Relaxed structures from a DFT study of CH3NH2 adsorbed on Si-terminated NiSi2(111)

They can include metastable forms and reference structures, such as a clean host or a free molecule. Learned potentials proposed many of the starting structures, and made any amorphous part.

A slab (CH5NNi36Si72), relaxed in rev-vdW-DF2 with the first 54 atoms held:
115
Lattice="11.5344 0 0 -5.7672 9.9891 0 0 0 27.5" pbc="T T F"
Si 0 2.22 6
Si 3.845 2.22 6
Si 7.69 2.22 6
Si -1.922 5.55 6
Si 1.922 5.55 6
Si 5.767 5.55 6
Si -3.845 8.879 6
Si 0 8.879 6
Si 3.845 8.879 6
Ni 1.922 1.11 6.785
Ni 5.767 1.11 6.785
Ni 9.612 1.11 6.785
Ni 0 4.44 6.785
Ni 3.845 4.44 6.785
Ni 7.69 4.44 6.785
Ni -1.922 7.769 6.785
Ni 1.922 7.769 6.785
Ni 5.767 7.769 6.785
Si 0 0 7.57
Si 3.845 0 7.57
Si 7.69 0 7.57
Si -1.922 3.33 7.57
Si 1.922 3.33 7.57
Si 5.767 3.33 7.57
Si -3.845 6.659 7.57
Si 0 6.659 7.57
Si 3.845 6.659 7.57
Si 1.922 1.11 9.139
Si 5.767 1.11 9.139
Si 9.612 1.11 9.139
Si 0 4.44 9.139
Si 3.845 4.44 9.139
Si 7.69 4.44 9.139
Si -1.922 7.769 9.139
Si 1.922 7.769 9.139
Si 5.767 7.769 9.139
Ni 0 0 9.924
Ni 3.845 0 9.924
Ni 7.69 0 9.924
Ni -1.922 3.33 9.924
Ni 1.922 3.33 9.924
Ni 5.767 3.33 9.924
Ni -3.845 6.659 9.924
Ni 0 6.659 9.924
Ni 3.845 6.659 9.924
Si 0 2.22 10.709
Si 3.845 2.22 10.709
Si 7.69 2.22 10.709
Si -1.922 5.55 10.709
Si 1.922 5.55 10.709
Si 5.767 5.55 10.709
Si -3.845 8.879 10.709
Si 0 8.879 10.709
Si 3.845 8.879 10.709
Si -1.889 3.308 12.272
Si 1.956 3.308 12.271
Si 5.801 3.311 12.275
Si -3.812 6.639 12.272
Si 0.033 6.642 12.274
Si 3.879 6.639 12.271
Si -5.734 9.965 12.27
Si -1.889 9.972 12.272
Si 1.957 9.971 12.272
Ni 0.036 2.189 13.06
Ni 3.879 2.2 13.066
Ni 7.728 2.199 13.066
Ni -1.889 5.527 13.062
Ni 1.961 5.527 13.061
Ni 5.803 5.532 13.066
Ni -3.81 8.858 13.066
Ni 0.037 8.863 13.06
Ni 3.882 8.857 13.067
Si 5.806 1.093 13.85
Si 0.039 4.411 13.822
Si 3.888 4.416 13.849
Si 7.724 4.416 13.85
Si -1.882 7.746 13.841
Si 1.96 7.745 13.842
Si 1.962 1.085 13.851
Si 9.65 1.085 13.852
Si 5.806 7.747 13.855
Si 0.055 2.187 15.436
Si 3.893 2.188 15.449
Si 7.753 2.189 15.45
Si -1.89 5.505 15.441
Si 2.002 5.504 15.44
Si 5.824 5.527 15.449
Si -3.782 8.842 15.444
Si 3.892 8.842 15.445
Si 0.056 8.886 15.44
Ni 0.057 4.405 16.113
Ni -1.855 7.736 16.144
Ni 1.966 7.734 16.146
Ni 1.977 1.075 16.163
Ni 5.823 1.094 16.163
Ni 9.67 1.075 16.163
Ni 3.908 4.407 16.16
Ni 7.739 4.407 16.162
Ni 5.823 7.74 16.167
Si 0.056 6.618 16.804
Si -1.856 3.305 16.899
Si 1.967 3.304 16.898
Si 5.823 3.303 16.873
Si -3.777 6.634 16.904
Si 3.888 6.634 16.903
Si -5.712 9.959 16.862
Si -1.866 9.952 16.898
Si 1.975 9.951 16.898
N 0.04 6.379 18.768
H -0.795 5.806 18.964
H 0.854 5.778 18.974
H -0.827 8.215 19.335
H 0.96 8.184 19.35
C 0.055 7.616 19.598
H 0.041 7.365 20.666

A slab (CH5NNi36Si72), relaxed in rev-vdW-DF2 with the first 54 atoms held:
115
Lattice="11.5344 0 0 -5.7672 9.9891 0 0 0 27.5" pbc="T T F"
Si 0 2.22 6
Si 3.845 2.22 6
Si 7.69 2.22 6
Si -1.922 5.55 6
Si 1.922 5.55 6
Si 5.767 5.55 6
Si -3.845 8.879 6
Si 0 8.879 6
Si 3.845 8.879 6
Ni 1.922 1.11 6.785
Ni 5.767 1.11 6.785
Ni 9.612 1.11 6.785
Ni 0 4.44 6.785
Ni 3.845 4.44 6.785
Ni 7.69 4.44 6.785
Ni -1.922 7.769 6.785
Ni 1.922 7.769 6.785
Ni 5.767 7.769 6.785
Si 0 0 7.57
Si 3.845 0 7.57
Si 7.69 0 7.57
Si -1.922 3.33 7.57
Si 1.922 3.33 7.57
Si 5.767 3.33 7.57
Si -3.845 6.659 7.57
Si 0 6.659 7.57
Si 3.845 6.659 7.57
Si 1.922 1.11 9.139
Si 5.767 1.11 9.139
Si 9.612 1.11 9.139
Si 0 4.44 9.139
Si 3.845 4.44 9.139
Si 7.69 4.44 9.139
Si -1.922 7.769 9.139
Si 1.922 7.769 9.139
Si 5.767 7.769 9.139
Ni 0 0 9.924
Ni 3.845 0 9.924
Ni 7.69 0 9.924
Ni -1.922 3.33 9.924
Ni 1.922 3.33 9.924
Ni 5.767 3.33 9.924
Ni -3.845 6.659 9.924
Ni 0 6.659 9.924
Ni 3.845 6.659 9.924
Si 0 2.22 10.709
Si 3.845 2.22 10.709
Si 7.69 2.22 10.709
Si -1.922 5.55 10.709
Si 1.922 5.55 10.709
Si 5.767 5.55 10.709
Si -3.845 8.879 10.709
Si 0 8.879 10.709
Si 3.845 8.879 10.709
Si -1.891 3.31 12.272
Si 1.954 3.31 12.274
Si 5.803 3.311 12.271
Si -3.807 6.643 12.27
Si 0.034 6.641 12.272
Si 3.88 6.641 12.272
Si -5.734 9.968 12.272
Si -1.888 9.969 12.271
Si 1.955 9.969 12.275
Ni 0.032 2.196 13.06
Ni 3.884 2.198 13.061
Ni 7.724 2.2 13.066
Ni -1.886 5.53 13.066
Ni 1.959 5.532 13.062
Ni 5.812 5.534 13.06
Ni -3.807 8.858 13.067
Ni 0.033 8.857 13.066
Ni 3.882 8.856 13.066
Si 1.962 1.089 13.842
Si 5.809 1.084 13.849
Si 9.646 1.085 13.85
Si 0.04 4.416 13.841
Si 3.889 4.42 13.822
Si 1.96 7.752 13.85
Si 7.731 4.418 13.851
Si -1.883 7.747 13.855
Si 5.808 7.749 13.852
Si 0.022 2.168 15.44
Si 3.924 2.174 15.44
Si 7.742 2.194 15.449
Si -1.859 5.513 15.445
Si 1.978 5.544 15.442
Si 5.824 5.518 15.436
Si 0.048 8.842 15.449
Si 3.903 8.84 15.45
Si -3.788 8.857 15.445
Ni 1.975 1.089 16.146
Ni 0.064 4.397 16.144
Ni 3.904 4.408 16.112
Ni 5.827 1.071 16.16
Ni 9.655 1.069 16.163
Ni 7.747 4.41 16.163
Ni -1.869 7.735 16.167
Ni 1.975 7.742 16.162
Ni 5.827 7.737 16.163
Si 1.987 3.302 16.804
Si -1.861 3.299 16.898
Si 5.812 3.304 16.898
Si -3.791 6.627 16.862
Si 0.056 6.613 16.904
Si 3.9 6.614 16.899
Si -5.707 9.962 16.898
Si -1.878 9.964 16.903
Si 1.973 9.954 16.873
N 2.189 3.435 18.768
H 3.12 3.041 18.972
H 2.257 4.446 18.965
H 0.168 3.246 19.34
H 1.104 1.724 19.351
C 1.133 2.793 19.599
H 1.345 2.931 20.667
